Relaxed crystal structures

Y5IrTe4 (R-3m), relaxed in r2SCAN+rVV10:
{"group": "R-3m", "cell": {"a": 4.201, "c": 55.175}, "sites": [["Ir", "3a", 0, 0, 0], ["Y", "6c", 0, 0, 0.0995], ["Te", "6c", 0, 0, 0.2003], ["Y", "6c", 0, 0, 0.3081], ["Te", "6c", 0, 0, 0.399], ["Y", "3b", 0, 0, 0.5]]}

Th5IrTe4 (C2/m), relaxed in r2SCAN+rVV10:
{"group": "C2/m", "cell": {"a": 15.212, "b": 4.243, "c": 11.132, "beta": 121.11}, "sites": [["Ir", "2a", 0, 0, 0], ["Th", "4i", 0.1837, 0, 0.2722], ["Th", "4i", 0.5785, 0, 0.9118], ["Th", "2c", 0, 0, 0.5], ["Te", "4i", 0.6109, 0, 0.4152], ["Te", "4i", 0.1945, 0, 0.8089]]}

K2Pd3IrTe4 (P-4m2), relaxed in r2SCAN:
{"group": "P-4m2", "cell": {"a": 4.456, "c": 13.191}, "sites": [["Ir", "1a", 0, 0, 0], ["Pd", "1b", 0.5, 0.5, 0], ["Pd", "1c", 0.5, 0.5, 0.5], ["Pd", "1d", 0, 0, 0.5], ["Te", "2g", 0, 0.5, 0.1069], ["Te", "2g", 0, 0.5, 0.3875], ["K", "2g", 0, 0.5, 0.7447]]}

KPd3IrTe5 (R3m), relaxed in r2SCAN+rVV10:
{"group": "R3m", "cell": {"a": 4.143, "c": 48.476}, "sites": [["Ir", "3a", 0, 0, 0], ["Pd", "3a", 0, 0, 0.0594], ["Pd", "3a", 0, 0, 0.1179], ["Pd", "3a", 0, 0, 0.1778], ["K", "3a", 0, 0, 0.2561], ["Te", "3a", 0, 0, 0.6413], ["Te", "3a", 0, 0, 0.3602], ["Te", "3a", 0, 0, 0.7561], ["Te", "3a", 0, 0, 0.4808], ["Te", "3a", 0, 0, 0.8712]]}

Pd5IrTe4 (C2), relaxed in r2SCAN+rVV10:
{"group": "C2", "cell": {"a": 11.377, "b": 6.742, "c": 6.556, "beta": 123.72}, "sites": [["Ir", "2a", 0, 0.247, 0], ["Pd", "2b", 0, 0.7385, 0.5], ["Pd", "4c", 0.6228, 0.1124, 0.2469], ["Pd", "4c", 0.6233, 0.6024, 0.7424], ["Te", "4c", 0.8686, -0.0056, 0.6448], ["Te", "4c", 0.8699, 0.4778, 0.1306]]}

Pd2IrTe6 (P-31m), relaxed in r2SCAN+rVV10:
{"group": "P-31m", "cell": {"a": 6.967, "c": 5.233}, "sites": [["Ir", "1a", 0, 0, 0], ["Pd", "2c", "1/3", "2/3", 0], ["Te", "6k", 0.3266, 0, 0.2596]]}

Pd2IrTe4 (P2/m), relaxed in r2SCAN+rVV10:
{"group": "P2/m", "cell": {"a": 6.979, "b": 4.097, "c": 5.635, "beta": 91.21}, "sites": [["Ir", "1a", 0, 0, 0], ["Pd", "1e", 0.5, 0.5, 0], ["Pd", "1h", 0.5, 0.5, 0.5], ["Te", "2m", 0.3293, 0, 0.2402], ["Te", "2n", 0.8536, 0.5, 0.2429]]}
